Relaxed structures: La2PtGe3

In La2PtGe3, one La atom in 8 (next to 8 Ge and 4 Pt) was replaced by K, Ca or Sr. All runs used one cell of 24 atoms, in which the atoms and the lattice relaxed.

La2PtGe3 (Pmm2), relaxed in r2SCAN:
{"group": "Pmm2", "cell": {"a": 4.306, "b": 4.423, "c": 7.34}, "sites": [["Ge", "1c", 0.5, 0, 0.6601], ["Ge", "1d", 0.5, 0.5, 0.1706], ["Ge", "1d", 0.5, 0.5, 0.8288], ["La", "1a", 0, 0, 0.0002], ["La", "1b", 0, 0.5, 0.4958], ["Pt", "1c", 0.5, 0, 0.3249]]}

La2PtGe3 (Pmm2), relaxed in PBEsol:
{"group": "Pmm2", "cell": {"a": 4.209, "b": 4.382, "c": 7.321}, "sites": [["Ge", "1c", 0.5, 0, 0.6604], ["Ge", "1d", 0.5, 0.5, 0.1698], ["Ge", "1d", 0.5, 0.5, 0.8296], ["La", "1a", 0, 0, 0.0002], ["La", "1b", 0, 0.5, 0.4949], ["Pt", "1c", 0.5, 0, 0.3256]]}

La2PtGe3 (Pmm2), relaxed in HSE03:
{"group": "Pmm2", "cell": {"a": 4.292, "b": 4.415, "c": 7.345}, "sites": [["Ge", "1c", 0.5, 0, 0.6594], ["Ge", "1d", 0.5, 0.5, 0.1714], ["Ge", "1d", 0.5, 0.5, 0.8297], ["La", "1a", 0, 0, 0.9989], ["La", "1b", 0, 0.5, 0.4964], ["Pt", "1c", 0.5, 0, 0.3248]]}

La2PtGe3 (Pmm2), relaxed in HSE06:
{"group": "Pmm2", "cell": {"a": 4.289, "b": 4.413, "c": 7.335}, "sites": [["Ge", "1c", 0.5, 0, 0.6596], ["Ge", "1d", 0.5, 0.5, 0.1713], ["Ge", "1d", 0.5, 0.5, 0.8294], ["La", "1a", 0, 0, 0.9989], ["La", "1b", 0, 0.5, 0.4965], ["Pt", "1c", 0.5, 0, 0.3248]]}

K substituting for La (next to 8 Ge and 4 Pt) in La2PtGe3 (Pmm2), 1 in 8, relaxed in r2SCAN:
{"group": "Fmm2", "cell": {"a": 8.813, "b": 17.462, "c": 14.667}, "sites": [["Ge", "8c", 0, 0.1186, 0.166], ["Ge", "8c", 0, 0.1266, 0.8342], ["Ge", "8c", 0, 0.1279, 0.6643], ["Ge", "8c", 0, 0.1317, 0.3337], ["Ge", "16e", 0.2484, 0.125, 0.9204], ["K", "4a", 0, 0, 0.5015], ["La", "4a", 0, 0, 0.0027], ["La", "8b", 0.25, 0.25, 0.2482], ["La", "8c", 0, 0.2497, 0.0025], ["La", "8d", 0.2492, 0, 0.2498], ["Pt", "16e", 0.2477, 0.1297, 0.089]]}

K substituting for La (next to 8 Ge and 4 Pt) in La2PtGe3 (Pmm2), 1 in 8, relaxed in PBEsol:
{"group": "Fmm2", "cell": {"a": 8.755, "b": 17.075, "c": 14.617}, "sites": [["Ge", "8c", 0, 0.118, 0.1665], ["Ge", "8c", 0, 0.1268, 0.6645], ["Ge", "8c", 0, 0.1276, 0.8342], ["Ge", "8c", 0, 0.1322, 0.3338], ["Ge", "16e", 0.2484, 0.1246, 0.9201], ["K", "4a", 0, 0, 0.5014], ["La", "4a", 0, 0, 0.0026], ["La", "8b", 0.25, 0.25, 0.2485], ["La", "8c", 0, 0.2495, 0.0031], ["La", "8d", 0.2499, 0, 0.7494], ["Pt", "16e", 0.2477, 0.1303, 0.0887]]}

K substituting for La (next to 8 Ge and 4 Pt) in La2PtGe3 (Pmm2), 1 in 8, relaxed in HSE06:
{"group": "Fmm2", "cell": {"a": 8.802, "b": 17.388, "c": 14.663}, "sites": [["Ge", "8c", 0, 0.1193, 0.1657], ["Ge", "8c", 0, 0.1265, 0.8337], ["Ge", "8c", 0, 0.1297, 0.6641], ["Ge", "8c", 0, 0.1309, 0.3336], ["Ge", "16e", 0.2485, 0.1252, 0.9206], ["K", "4a", 0, 0, 0.5021], ["La", "4a", 0, 0, 0.0027], ["La", "8b", 0.25, 0.25, 0.2488], ["La", "8c", 0, 0.2495, 0.002], ["La", "8d", 0.2488, 0, 0.2501], ["Pt", "16e", 0.2478, 0.1289, 0.089]]}

Ca substituting for La (next to 8 Ge and 4 Pt) in La2PtGe3 (Pmm2), 1 in 8, relaxed in r2SCAN:
{"group": "Fmm2", "cell": {"a": 8.828, "b": 17.23, "c": 14.636}, "sites": [["Ca", "4a", 0, 0, 0.5038], ["Ge", "8c", 0, 0.1241, 0.835], ["Ge", "8c", 0, 0.1247, 0.1653], ["Ge", "8c", 0, 0.125, 0.3356], ["Ge", "8c", 0, 0.1271, 0.6636], ["Ge", "16e", 0.2493, 0.1248, 0.4202], ["La", "4a", 0, 0, 0.0031], ["La", "8b", 0.25, 0.25, 0.2495], ["La", "8c", 0, 0.25, 0.5018], ["La", "8d", 0.2484, 0, 0.2495], ["Pt", "16e", 0.25, 0.1242, 0.5878]]}

Ca substituting for La (next to 8 Ge and 4 Pt) in La2PtGe3 (Pmm2), 1 in 8, relaxed in PBEsol:
{"group": "Fmm2", "cell": {"a": 8.748, "b": 16.842, "c": 14.612}, "sites": [["Ca", "4a", 0, 0, 0.5039], ["Ge", "8c", 0, 0.1241, 0.8348], ["Ge", "8c", 0, 0.1244, 0.3351], ["Ge", "8c", 0, 0.1257, 0.1656], ["Ge", "8c", 0, 0.1271, 0.6642], ["Ge", "16e", 0.2496, 0.1254, 0.42], ["La", "4a", 0, 0, 0.0036], ["La", "8b", 0.25, 0.25, 0.2497], ["La", "8c", 0, 0.2499, 0.5023], ["La", "8d", 0.2487, 0, 0.2497], ["Pt", "16e", 0.2498, 0.1238, 0.5872]]}

Ca substituting for La (next to 8 Ge and 4 Pt) in La2PtGe3 (Pmm2), 1 in 8, relaxed in HSE06:
{"group": "Fmm2", "cell": {"a": 8.809, "b": 17.179, "c": 14.635}, "sites": [["Ca", "4a", 0, 0, 0.5041], ["Ge", "8c", 0, 0.1238, 0.8347], ["Ge", "8c", 0, 0.1242, 0.1648], ["Ge", "8c", 0, 0.1255, 0.335], ["Ge", "8c", 0, 0.1282, 0.6636], ["Ge", "16e", 0.2495, 0.1251, 0.4204], ["La", "4a", 0, 0, 0.0029], ["La", "8b", 0.25, 0.25, 0.2499], ["La", "8c", 0, 0.2497, 0.0015], ["La", "8d", 0.2476, 0, 0.2502], ["Pt", "16e", 0.2497, 0.1242, 0.5877]]}

Sr substituting for La (next to 8 Ge and 4 Pt) in La2PtGe3 (Pmm2), 1 in 8, relaxed in r2SCAN:
{"group": "Fmm2", "cell": {"a": 8.842, "b": 17.344, "c": 14.663}, "sites": [["Ge", "8c", 0, 0.1223, 0.1649], ["Ge", "8c", 0, 0.1236, 0.8351], ["Ge", "8c", 0, 0.1283, 0.3345], ["Ge", "8c", 0, 0.1293, 0.6646], ["Ge", "16e", 0.2493, 0.1257, 0.9201], ["La", "4a", 0, 0, 0.0026], ["La", "8b", 0.25, 0.25, 0.2493], ["La", "8c", 0, 0.2494, 0.0018], ["La", "8d", 0.2476, 0, 0.2496], ["Pt", "16e", 0.2494, 0.1264, 0.0883], ["Sr", "4a", 0, 0, 0.5027]]}

Sr substituting for La (next to 8 Ge and 4 Pt) in La2PtGe3 (Pmm2), 1 in 8, relaxed in PBEsol:
{"group": "Fmm2", "cell": {"a": 8.761, "b": 16.955, "c": 14.634}, "sites": [["Ge", "8c", 0, 0.1229, 0.1654], ["Ge", "8c", 0, 0.1242, 0.8349], ["Ge", "8c", 0, 0.1278, 0.3343], ["Ge", "8c", 0, 0.1287, 0.6649], ["Ge", "16e", 0.2493, 0.1257, 0.92], ["La", "4a", 0, 0, 0.0031], ["La", "8b", 0.25, 0.25, 0.2497], ["La", "8c", 0, 0.2493, 0.0023], ["La", "8d", 0.2484, 0, 0.2496], ["Pt", "16e", 0.2495, 0.1265, 0.0878], ["Sr", "4a", 0, 0, 0.5029]]}

Sr substituting for La (next to 8 Ge and 4 Pt) in La2PtGe3 (Pmm2), 1 in 8, relaxed in HSE03:
{"group": "Fmm2", "cell": {"a": 8.823, "b": 17.294, "c": 14.684}, "sites": [["Ge", "8c", 0, 0.1224, 0.1645], ["Ge", "8c", 0, 0.1236, 0.8347], ["Ge", "8c", 0, 0.1282, 0.334], ["Ge", "8c", 0, 0.1298, 0.6644], ["Ge", "16e", 0.2492, 0.1258, 0.9205], ["La", "4a", 0, 0, 0.0024], ["La", "8b", 0.25, 0.25, 0.2499], ["La", "8c", 0, 0.2491, 0.0015], ["La", "8d", 0.2473, 0, 0.2504], ["Pt", "16e", 0.2497, 0.1263, 0.0882], ["Sr", "4a", 0, 0, 0.503]]}

Sr substituting for La (next to 8 Ge and 4 Pt) in La2PtGe3 (Pmm2), 1 in 8, relaxed in HSE06:
{"group": "Fmm2", "cell": {"a": 8.821, "b": 17.284, "c": 14.662}, "sites": [["Ge", "8c", 0, 0.122, 0.1645], ["Ge", "8c", 0, 0.1234, 0.8347], ["Ge", "8c", 0, 0.1285, 0.3341], ["Ge", "8c", 0, 0.1301, 0.6644], ["Ge", "16e", 0.2492, 0.1258, 0.9204], ["La", "4a", 0, 0, 0.0024], ["La", "8b", 0.25, 0.25, 0.2499], ["La", "8c", 0, 0.2491, 0.0015], ["La", "8d", 0.247, 0, 0.2503], ["Pt", "16e", 0.2496, 0.1263, 0.0883], ["Sr", "4a", 0, 0, 0.503]]}
